Relaxed structures: Ir(111) on LaAlO3(11−20) (rhombohedral perovskite structure)

The metal film is strained to fit the substrate, and the learned potential PET-MAD placed it. DFT then relaxed the substrate's upper half and the film's two nearest planes, with the rest of the film rigid.

The substrate's slab alone (24 Al, 24 La and 72 O atoms), relaxed in r2SCAN+rVV10:
120
Lattice="-7.5501 -5.3435 0 7.591 -10.6871 0 0 0 29.9408" pbc="T T F"
O 0.052 -12.362 5.5
O -3.779 -9.016 5.5
O 3.785 -9.016 5.5
O 0.038 -7.019 5.5
O -3.793 -3.673 5.5
O 0.024 -1.675 5.5
O -1.864 -10.689 6.412
O 5.7 -10.689 6.412
La -1.871 -8.017 6.418
La 5.693 -8.017 6.418
O -1.878 -5.346 6.412
La -1.884 -2.674 6.418
La 1.925 -13.361 6.457
O 1.918 -10.688 6.539
La 1.911 -8.018 6.457
O -5.66 -5.345 6.539
O 1.904 -5.345 6.539
La 1.898 -2.674 6.457
Al 0.009 -10.907 6.594
Al -3.737 -10.471 6.594
Al 3.827 -10.471 6.594
Al -0.005 -5.563 6.594
Al -3.751 -5.128 6.594
Al -0.018 -0.22 6.594
O -0.016 -14.601 7.616
O 3.864 -12.12 7.615
O -0.029 -9.258 7.616
O -3.713 -6.776 7.615
O 3.851 -6.776 7.615
O -0.043 -3.914 7.616
O -0.037 -11.887 8.091
O -3.692 -9.49 8.091
O 3.872 -9.49 8.091
O -0.05 -6.543 8.091
O -3.705 -4.147 8.091
O -0.064 -1.2 8.091
O 1.925 -13.36 9.063
O 1.911 -8.016 9.063
O 1.897 -2.672 9.063
Al 0.046 -13.366 9.187
Al 3.803 -13.354 9.187
La -1.864 -10.688 9.22
La 1.918 -10.688 9.209
La 5.7 -10.688 9.22
Al -3.774 -8.01 9.187
Al 0.033 -8.022 9.187
Al 3.789 -8.01 9.187
La -5.66 -5.345 9.209
La -1.877 -5.345 9.22
La 1.904 -5.345 9.209
Al 0.019 -2.679 9.187
O -1.871 -8.016 9.293
O 5.693 -8.016 9.293
O -1.885 -2.672 9.293
O 0.143 -14.769 10.464
O 3.707 -11.948 10.464
O 0.13 -9.426 10.464
O -3.871 -6.605 10.464
O 3.693 -6.605 10.464
O 0.116 -4.082 10.464
O 0.136 -12.098 10.614
O -3.864 -9.277 10.614
O 3.7 -9.277 10.614
O 0.123 -6.754 10.614
O -3.878 -3.933 10.614
O 0.109 -1.411 10.614
O -1.864 -10.688 11.786
O 5.7 -10.688 11.786
O -1.878 -5.344 11.786
La 1.925 -13.36 11.869
Al 0.04 -10.694 11.891
Al 3.796 -10.682 11.891
La -1.871 -8.017 11.858
La 1.911 -8.017 11.869
La 5.692 -8.017 11.858
Al -7.537 -5.35 11.891
Al 0.026 -5.35 11.891
Al -3.781 -5.338 11.891
Al 3.782 -5.338 11.891
La -1.885 -2.673 11.858
La 1.898 -2.673 11.869
O 1.918 -10.687 12.015
O -5.659 -5.344 12.015
O 1.904 -5.344 12.015
O -0.03 -14.558 12.986
O 3.879 -12.162 12.986
O -0.044 -9.214 12.986
O -3.699 -6.818 12.986
O 3.865 -6.819 12.986
O -0.057 -3.871 12.986
O -0.022 -11.929 13.463
O -3.706 -9.448 13.462
O 3.858 -9.448 13.462
O -0.035 -6.585 13.463
O -3.72 -4.104 13.462
O -0.049 -1.242 13.463
Al 0.016 -13.578 14.483
O 1.925 -13.361 14.538
Al 3.833 -13.142 14.483
Al 0.002 -8.235 14.483
O 1.911 -8.018 14.538
Al -3.744 -7.799 14.483
Al 3.82 -7.799 14.483
Al -0.012 -2.891 14.483
O 1.897 -2.674 14.538
La 1.918 -10.688 14.621
La -5.66 -5.345 14.621
La 1.904 -5.345 14.621
La -1.864 -10.689 14.659
La 5.7 -10.689 14.659
O -1.871 -8.016 14.664
O 5.693 -8.016 14.664
La -1.878 -5.346 14.659
O -1.885 -2.672 14.664
O 0.057 -15.033 15.577
O 3.791 -11.688 15.577
O 0.044 -9.69 15.577
O -3.786 -6.344 15.577
O 3.777 -6.345 15.577
O 0.03 -4.346 15.577

The strained film alone (80 Ir atoms), relaxed in r2SCAN+rVV10:
80
Lattice="-7.5501 -5.3435 0 7.591 -10.6871 0 0 0 29.9408" pbc="T T F"
Ir -0.743 -14.036 17.724
Ir 1.904 -13.769 17.724
Ir -2.261 -11.899 17.724
Ir 0.386 -11.632 17.724
Ir 3.033 -11.365 17.724
Ir 5.679 -11.097 17.724
Ir -3.779 -9.761 17.724
Ir -1.132 -9.494 17.724
Ir 1.514 -9.227 17.724
Ir 4.161 -8.96 17.724
Ir -5.297 -7.624 17.724
Ir -2.651 -7.357 17.724
Ir -0.004 -7.09 17.724
Ir 2.643 -6.822 17.724
Ir -6.815 -5.487 17.724
Ir -4.169 -5.219 17.724
Ir -1.522 -4.952 17.724
Ir 1.125 -4.685 17.724
Ir -3.04 -2.815 17.724
Ir -0.394 -2.548 17.724
Ir 0.501 -13.158 19.932
Ir 3.148 -12.891 19.932
Ir -1.017 -11.02 19.932
Ir 1.63 -10.753 19.932
Ir 4.276 -10.486 19.932
Ir 6.923 -10.219 19.932
Ir -2.535 -8.883 19.932
Ir 0.111 -8.616 19.932
Ir 2.758 -8.349 19.932
Ir 5.405 -8.081 19.932
Ir -4.053 -6.746 19.932
Ir -1.407 -6.478 19.932
Ir 1.24 -6.211 19.932
Ir 3.887 -5.944 19.932
Ir -5.572 -4.608 19.932
Ir -2.925 -4.341 19.932
Ir -0.278 -4.074 19.932
Ir 2.368 -3.807 19.932
Ir -1.797 -1.936 19.932
Ir 0.85 -1.669 19.932
Ir 0.629 -14.674 22.148
Ir -0.889 -12.537 22.148
Ir 1.758 -12.269 22.148
Ir 4.405 -12.002 22.148
Ir -2.407 -10.399 22.148
Ir 0.24 -10.132 22.148
Ir 2.886 -9.865 22.148
Ir 5.533 -9.598 22.148
Ir -3.925 -8.262 22.148
Ir -1.278 -7.994 22.148
Ir 1.368 -7.727 22.148
Ir 4.015 -7.46 22.148
Ir -5.443 -6.124 22.148
Ir -2.797 -5.857 22.148
Ir -0.15 -5.59 22.148
Ir 2.497 -5.323 22.148
Ir -4.315 -3.72 22.148
Ir -1.668 -3.452 22.148
Ir 0.978 -3.185 22.148
Ir -0.54 -1.048 22.148
Ir -0.759 -14.05 24.361
Ir 1.888 -13.783 24.361
Ir -2.277 -11.913 24.361
Ir 0.37 -11.646 24.361
Ir 3.016 -11.379 24.361
Ir 5.663 -11.112 24.361
Ir -3.795 -9.776 24.361
Ir -1.148 -9.508 24.361
Ir 1.498 -9.241 24.361
Ir 4.145 -8.974 24.361
Ir -5.313 -7.638 24.361
Ir -2.667 -7.371 24.361
Ir -0.02 -7.104 24.361
Ir 2.627 -6.837 24.361
Ir -6.831 -5.501 24.361
Ir -4.185 -5.234 24.361
Ir -1.538 -4.966 24.361
Ir 1.108 -4.699 24.361
Ir -3.056 -2.829 24.361
Ir -0.41 -2.562 24.361
